Relaxed structures from a DFT study of Mg substituting for Al at the Σ5 (310)[001] symmetric tilt grain boundary in CsCl-type NiAl

They can include metastable forms and reference structures, such as a clean host or a free molecule. Learned potentials proposed many of the starting structures, and made any amorphous part.

A slab (Al83MgNi84, net moment 2 μB), relaxed in r2SCAN with the first 24 atoms held:
168
Lattice="8.5913 0 0 0 9.056 0 0 0 38.56" pbc="T T F"
Al 1.433 8.987 15.665
Al 4.297 8.987 15.665
Al 7.16 8.987 15.665
Al 1.433 2.622 16.239
Al 4.297 2.622 16.239
Al 7.16 2.622 16.239
Ni 0.001 7.125 16.329
Ni 2.865 7.125 16.329
Ni 5.728 7.125 16.329
Ni 0.001 0.925 17.533
Ni 2.865 0.925 17.533
Ni 5.728 0.925 17.533
Al 1.433 5.325 17.505
Al 4.297 5.325 17.505
Al 7.16 5.325 17.505
Ni 0.001 7.131 18.692
Ni 2.865 7.131 18.692
Ni 5.728 7.131 18.692
Al 1.433 2.632 18.786
Al 4.297 2.632 18.786
Al 7.16 2.632 18.786
Al 1.433 8.985 19.389
Al 4.297 8.985 19.389
Al 7.16 8.985 19.389
Al 1.434 8.781 6.518
Al 4.304 8.834 6.496
Al 7.157 8.833 6.495
Ni 3.084 4.707 6.614
Ni 8.375 4.707 6.614
Ni 5.729 4.6 6.651
Mg 1.434 2.713 6.957
Al 4.327 2.724 7.253
Al 7.132 2.724 7.253
Ni 2.892 7.137 7.417
Ni 5.73 7.145 7.402
Ni 8.568 7.138 7.418
Ni 2.896 0.845 8.139
Ni 8.563 0.845 8.14
Ni 5.73 0.863 8.15
Al 1.434 5.345 8.247
Al 4.335 5.389 8.401
Al 7.124 5.389 8.401
Ni 2.872 3.514 9.165
Ni 5.729 3.49 9.229
Ni 8.587 3.513 9.165
Al 1.435 8.074 9.167
Al 4.302 8.081 9.182
Al 7.158 8.081 9.182
Al 1.435 1.702 9.984
Al 4.289 1.694 10.023
Al 7.171 1.694 10.023
Ni 0.02 6.276 10.141
Ni 2.848 6.276 10.142
Ni 5.73 6.299 10.196
Al 1.434 4.426 10.955
Al 4.29 4.43 10.989
Al 7.169 4.43 10.989
Ni 0.012 8.965 10.997
Ni 2.857 8.965 10.997
Ni 5.73 8.962 11.008
Ni 0.013 2.598 11.84
Ni 2.855 2.598 11.84
Ni 5.73 2.594 11.843
Al 1.434 7.18 11.937
Al 4.284 7.182 11.943
Al 7.175 7.182 11.943
Al 1.433 0.807 12.779
Al 4.293 0.807 12.78
Al 7.166 0.807 12.78
Ni 0.01 5.347 12.786
Ni 2.857 5.347 12.787
Ni 5.729 5.357 12.797
Al 1.434 3.537 13.661
Al 4.297 3.539 13.661
Al 7.162 3.539 13.661
Ni 0.004 8.098 13.781
Ni 2.863 8.097 13.78
Ni 5.73 8.097 13.777
Ni 0.002 1.693 14.538
Ni 2.864 1.693 14.538
Ni 5.729 1.695 14.529
Al 1.433 6.256 14.604
Al 4.295 6.257 14.602
Al 7.163 6.257 14.603
Ni 0.002 4.484 15.502
Ni 2.865 4.484 15.502
Ni 5.729 4.487 15.501
Ni 0.001 4.507 19.498
Ni 2.866 4.507 19.498
Ni 5.729 4.506 19.5
Al 1.433 6.27 20.427
Al 4.297 6.27 20.427
Al 7.161 6.27 20.427
Ni 0.001 1.698 20.487
Ni 2.865 1.698 20.487
Ni 5.729 1.699 20.488
Al 1.433 3.563 21.345
Al 4.297 3.563 21.346
Al 7.161 3.563 21.345
Ni 0.002 8.09 21.275
Ni 2.865 8.09 21.275
Ni 5.729 8.09 21.275
Ni 0.002 5.371 22.235
Ni 2.866 5.371 22.235
Ni 5.729 5.371 22.235
Al 1.433 0.814 22.254
Al 4.297 0.814 22.254
Al 7.161 0.814 22.254
Ni 0.003 2.644 23.149
Ni 2.866 2.644 23.149
Ni 5.73 2.644 23.149
Al 1.434 7.18 23.13
Al 4.298 7.18 23.13
Al 7.162 7.18 23.13
Al 1.434 4.463 24.048
Al 4.298 4.463 24.048
Al 7.162 4.463 24.048
Ni 0.003 8.975 24.059
Ni 2.866 8.975 24.059
Ni 5.73 8.974 24.059
Al 1.435 1.742 24.945
Al 4.299 1.742 24.945
Al 7.162 1.742 24.945
Ni 0.003 6.265 24.961
Ni 2.866 6.265 24.961
Ni 5.73 6.265 24.961
Ni 0.003 3.556 25.851
Ni 2.867 3.556 25.851
Ni 5.731 3.556 25.85
Al 1.435 8.072 25.861
Al 4.299 8.072 25.861
Al 7.163 8.072 25.861
Ni 0.003 0.859 26.746
Ni 2.867 0.859 26.746
Ni 5.731 0.859 26.746
Al 1.435 5.347 26.795
Al 4.299 5.347 26.795
Al 7.163 5.347 26.795
Al 1.436 2.676 27.666
Al 4.3 2.677 27.666
Al 7.163 2.677 27.666
Ni 0.004 7.143 27.661
Ni 2.868 7.143 27.66
Ni 5.731 7.142 27.661
Al 1.436 8.982 28.519
Al 4.3 8.982 28.519
Al 7.163 8.982 28.519
Ni 0.004 4.466 28.675
Ni 2.868 4.466 28.675
Ni 5.731 4.466 28.675
Ni 0.004 1.723 29.398
Ni 2.867 1.723 29.398
Ni 5.731 1.723 29.398
Al 1.436 6.287 29.569
Al 4.3 6.288 29.569
Al 7.163 6.288 29.569
Ni 0.004 8.127 30.229
Ni 2.867 8.127 30.229
Ni 5.731 8.127 30.229
Al 1.436 3.506 30.441
Al 4.3 3.506 30.441
Al 7.163 3.506 30.441
Al 1.436 0.705 31.291
Al 4.3 0.705 31.291
Al 7.164 0.705 31.291
Ni 0.004 2.456 32.027
Ni 2.868 2.456 32.027
Ni 5.732 2.456 32.027

A slab (Al83MgNi84, net moment 1.4 μB), relaxed in r2SCAN with the first 24 atoms held:
168
Lattice="8.5913 0 0 0 9.056 0 0 0 38.56" pbc="T T F"
Al 1.433 8.987 15.665
Al 4.297 8.987 15.665
Al 7.16 8.987 15.665
Al 1.433 2.622 16.239
Al 4.297 2.622 16.239
Al 7.16 2.622 16.239
Ni 0.001 7.125 16.329
Ni 2.865 7.125 16.329
Ni 5.728 7.125 16.329
Ni 0.001 0.925 17.533
Ni 2.865 0.925 17.533
Ni 5.728 0.925 17.533
Al 1.433 5.325 17.505
Al 4.297 5.325 17.505
Al 7.16 5.325 17.505
Ni 0.001 7.131 18.692
Ni 2.865 7.131 18.692
Ni 5.728 7.131 18.692
Al 1.433 2.632 18.786
Al 4.297 2.632 18.786
Al 7.16 2.632 18.786
Al 1.433 8.985 19.389
Al 4.297 8.985 19.389
Al 7.16 8.985 19.389
Al 1.434 8.825 6.5
Al 4.298 8.825 6.5
Al 7.162 8.825 6.5
Ni 0.002 4.574 6.643
Ni 2.865 4.574 6.643
Ni 5.729 4.574 6.643
Al 1.434 2.725 7.248
Al 4.298 2.725 7.248
Al 7.161 2.725 7.248
Ni 0.002 7.136 7.399
Ni 2.866 7.136 7.399
Ni 5.73 7.135 7.399
Ni 0.002 0.877 8.125
Ni 2.866 0.877 8.125
Ni 5.73 0.877 8.125
Al 1.434 5.374 8.338
Al 4.298 5.374 8.338
Al 7.161 5.374 8.339
Ni 0.002 3.506 9.208
Ni 2.866 3.506 9.208
Ni 5.73 3.506 9.208
Al 1.434 8.079 9.167
Al 4.298 8.079 9.167
Al 7.162 8.079 9.167
Al 1.434 1.692 10.019
Al 4.298 1.692 10.019
Al 7.162 1.692 10.019
Ni 0.002 6.283 10.15
Ni 2.866 6.283 10.15
Ni 5.729 6.283 10.15
Al 1.434 4.436 10.986
Al 4.298 4.437 10.986
Al 7.161 4.437 10.986
Ni 0.002 8.957 10.995
Ni 2.866 8.957 10.995
Ni 5.73 8.957 10.995
Ni 0.002 2.599 11.844
Ni 2.866 2.599 11.844
Ni 5.73 2.599 11.845
Al 1.434 7.18 11.937
Al 4.297 7.179 11.936
Al 7.161 7.179 11.936
Al 1.433 0.805 12.777
Al 4.297 0.805 12.777
Al 7.161 0.805 12.777
Ni 0.002 5.354 12.795
Ni 2.865 5.354 12.795
Ni 5.729 5.354 12.795
Al 1.434 3.539 13.663
Al 4.297 3.539 13.663
Al 7.161 3.539 13.663
Ni 0.002 8.096 13.777
Ni 2.866 8.096 13.777
Ni 5.729 8.096 13.777
Ni 0.001 1.692 14.533
Ni 2.865 1.693 14.533
Ni 5.729 1.693 14.532
Al 1.433 6.258 14.605
Al 4.297 6.258 14.604
Al 7.161 6.258 14.605
Ni 0.002 4.486 15.504
Ni 2.865 4.485 15.504
Ni 5.729 4.486 15.504
Ni 0.001 4.507 19.497
Ni 2.866 4.507 19.497
Ni 5.729 4.507 19.499
Al 1.433 6.271 20.426
Al 4.297 6.272 20.427
Al 7.16 6.272 20.427
Ni 0.001 1.697 20.488
Ni 2.865 1.697 20.488
Ni 5.729 1.699 20.491
Al 1.433 3.563 21.343
Al 4.297 3.564 21.344
Al 7.161 3.564 21.344
Ni 0.002 8.09 21.276
Ni 2.864 8.09 21.276
Ni 5.729 8.092 21.279
Ni 0.003 5.372 22.231
Ni 2.865 5.372 22.231
Ni 5.729 5.374 22.235
Al 1.433 0.814 22.255
Al 4.295 0.813 22.257
Al 7.163 0.813 22.257
Ni 0.004 2.648 23.147
Ni 2.864 2.648 23.147
Ni 5.73 2.647 23.146
Al 1.434 7.18 23.133
Al 4.296 7.181 23.134
Al 7.163 7.18 23.134
Al 1.434 4.467 24.047
Al 4.295 4.467 24.045
Al 7.165 4.467 24.045
Ni 0.009 8.971 24.067
Ni 2.859 8.971 24.066
Ni 5.73 8.973 24.061
Al 1.434 1.746 24.944
Al 4.29 1.745 24.938
Al 7.17 1.745 24.939
Ni 0.01 6.264 24.968
Ni 2.858 6.264 24.968
Ni 5.73 6.263 24.965
Ni 0.007 3.566 25.847
Ni 2.862 3.566 25.847
Ni 5.73 3.561 25.834
Al 1.434 8.064 25.883
Al 4.291 8.067 25.864
Al 7.17 8.067 25.864
Ni 0.013 0.856 26.746
Ni 2.856 0.855 26.746
Ni 5.73 0.867 26.715
Al 1.435 5.352 26.829
Al 4.297 5.352 26.796
Al 7.164 5.352 26.796
Al 4.304 2.679 27.645
Al 7.157 2.679 27.645
Al 1.435 2.674 27.663
Ni -0.001 7.141 27.693
Ni 2.87 7.142 27.692
Ni 5.731 7.143 27.656
Al 4.321 9.001 28.487
Al 7.14 9.001 28.487
Al 1.435 8.966 28.56
Ni 2.901 4.439 28.653
Ni 8.56 4.439 28.653
Ni 5.731 4.461 28.674
Ni 2.898 1.727 29.38
Ni 8.562 1.727 29.38
Ni 5.73 1.751 29.39
Al 4.322 6.3 29.569
Al 7.139 6.3 29.57
Mg 1.435 6.25 29.887
Ni 2.99 8.215 30.238
Ni 5.731 8.173 30.234
Ni 8.47 8.216 30.238
Al 1.435 3.428 30.39
Al 4.288 3.529 30.454
Al 7.173 3.529 30.455
Al 1.435 0.699 31.273
Al 4.323 0.776 31.32
Al 7.137 0.777 31.321
Ni 0.033 2.478 32.042
Ni 2.838 2.478 32.042
Ni 5.73 2.532 32.061

A slab (Al83MgNi84, net moment 1.3 μB), relaxed in r2SCAN with the first 24 atoms held:
168
Lattice="8.5913 0 0 0 9.056 0 0 0 38.56" pbc="T T F"
Al 1.433 8.987 15.665
Al 4.297 8.987 15.665
Al 7.16 8.987 15.665
Al 1.433 2.622 16.239
Al 4.297 2.622 16.239
Al 7.16 2.622 16.239
Ni 0.001 7.125 16.329
Ni 2.865 7.125 16.329
Ni 5.728 7.125 16.329
Ni 0.001 0.925 17.533
Ni 2.865 0.925 17.533
Ni 5.728 0.925 17.533
Al 1.433 5.325 17.505
Al 4.297 5.325 17.505
Al 7.16 5.325 17.505
Ni 0.001 7.131 18.692
Ni 2.865 7.131 18.692
Ni 5.728 7.131 18.692
Al 1.433 2.632 18.786
Al 4.297 2.632 18.786
Al 7.16 2.632 18.786
Al 1.433 8.985 19.389
Al 4.297 8.985 19.389
Al 7.16 8.985 19.389
Al 1.434 8.825 6.5
Al 4.298 8.825 6.5
Al 7.162 8.825 6.5
Ni 0.001 4.575 6.643
Ni 2.865 4.575 6.643
Ni 5.729 4.575 6.643
Al 1.434 2.725 7.248
Al 4.298 2.725 7.248
Al 7.161 2.725 7.248
Ni 0.002 7.136 7.399
Ni 2.866 7.136 7.399
Ni 5.73 7.136 7.399
Ni 0.002 0.877 8.125
Ni 2.866 0.878 8.125
Ni 5.729 0.878 8.125
Al 1.434 5.374 8.339
Al 4.298 5.374 8.339
Al 7.161 5.374 8.339
Ni 0.002 3.506 9.208
Ni 2.866 3.506 9.208
Ni 5.729 3.506 9.209
Al 1.434 8.079 9.167
Al 4.298 8.079 9.167
Al 7.162 8.079 9.167
Al 1.434 1.692 10.019
Al 4.298 1.692 10.019
Al 7.162 1.692 10.019
Ni 0.002 6.284 10.15
Ni 2.865 6.284 10.15
Ni 5.729 6.283 10.15
Al 1.434 4.437 10.986
Al 4.298 4.437 10.986
Al 7.161 4.437 10.986
Ni 0.002 8.957 10.995
Ni 2.866 8.957 10.995
Ni 5.729 8.957 10.995
Ni 0.002 2.599 11.844
Ni 2.866 2.599 11.844
Ni 5.73 2.599 11.844
Al 1.433 7.18 11.937
Al 4.297 7.179 11.937
Al 7.161 7.179 11.937
Al 1.433 0.805 12.777
Al 4.297 0.805 12.777
Al 7.161 0.805 12.777
Ni 0.002 5.354 12.795
Ni 2.865 5.354 12.795
Ni 5.729 5.354 12.795
Al 1.434 3.539 13.663
Al 4.297 3.539 13.663
Al 7.161 3.539 13.663
Ni 0.002 8.096 13.777
Ni 2.866 8.096 13.777
Ni 5.729 8.096 13.777
Ni 0.001 1.693 14.533
Ni 2.865 1.693 14.533
Ni 5.729 1.693 14.532
Al 1.433 6.258 14.605
Al 4.297 6.258 14.604
Al 7.161 6.258 14.605
Ni 0.001 4.486 15.504
Ni 2.865 4.486 15.504
Ni 5.729 4.486 15.504
Ni 0.002 4.506 19.499
Ni 2.865 4.506 19.499
Ni 5.729 4.506 19.5
Al 1.433 6.269 20.428
Al 4.297 6.269 20.429
Al 7.161 6.269 20.428
Ni 0.001 1.699 20.485
Ni 2.865 1.699 20.485
Ni 5.729 1.699 20.486
Al 1.433 3.562 21.347
Al 4.297 3.562 21.347
Al 7.161 3.562 21.347
Ni 0.001 8.091 21.274
Ni 2.866 8.091 21.274
Ni 5.729 8.091 21.273
Al 1.433 0.817 22.25
Ni 0.002 5.369 22.239
Ni 2.865 5.369 22.239
Ni 5.73 5.369 22.239
Al 4.298 0.816 22.251
Al 7.16 0.816 22.251
Al 1.434 7.18 23.127
Al 4.299 7.18 23.128
Al 7.161 7.18 23.128
Ni 0.002 2.644 23.151
Ni 2.866 2.644 23.151
Ni 5.73 2.644 23.152
Ni 0.003 8.977 24.046
Ni 2.866 8.976 24.047
Al 1.434 4.459 24.054
Al 4.296 4.459 24.053
Al 7.164 4.459 24.053
Ni 5.73 8.979 24.056
Al 1.435 1.743 24.948
Al 4.297 1.741 24.947
Al 7.164 1.741 24.948
Ni 0.005 6.265 24.959
Ni 2.865 6.266 24.958
Ni 5.73 6.263 24.956
Ni 0.007 3.547 25.864
Ni 2.863 3.547 25.864
Ni 5.73 3.549 25.855
Al 1.435 8.078 25.851
Al 4.301 8.076 25.852
Al 7.16 8.076 25.852
Ni 0.01 0.861 26.747
Ni 2.861 0.861 26.747
Ni 5.731 0.86 26.752
Al 1.435 5.342 26.795
Al 4.298 5.345 26.786
Al 7.163 5.345 26.786
Ni 5.731 7.137 27.649
Ni 0 7.155 27.636
Ni 2.871 7.155 27.636
Al 1.436 2.676 27.712
Al 4.295 2.664 27.676
Al 7.168 2.664 27.676
Al 1.436 9.001 28.523
Al 4.287 8.977 28.515
Al 7.176 8.977 28.515
Ni 2.892 4.463 28.649
Ni 5.731 4.459 28.654
Ni 8.57 4.463 28.65
Ni 5.731 1.695 29.394
Ni 2.879 1.721 29.456
Ni 8.583 1.721 29.456
Al 1.435 6.307 29.491
Al 4.279 6.271 29.555
Al 7.183 6.27 29.555
Ni 0.029 8.122 30.23
Ni 2.841 8.122 30.23
Ni 5.731 8.069 30.182
Al 4.331 3.495 30.438
Al 7.131 3.494 30.439
Mg 1.436 3.659 30.681
Al 4.347 0.599 31.282
Al 7.116 0.599 31.282
Al 1.436 0.754 31.329
Ni 5.731 2.394 32.032
Ni 3.091 2.341 32.102
Ni 8.372 2.341 32.102
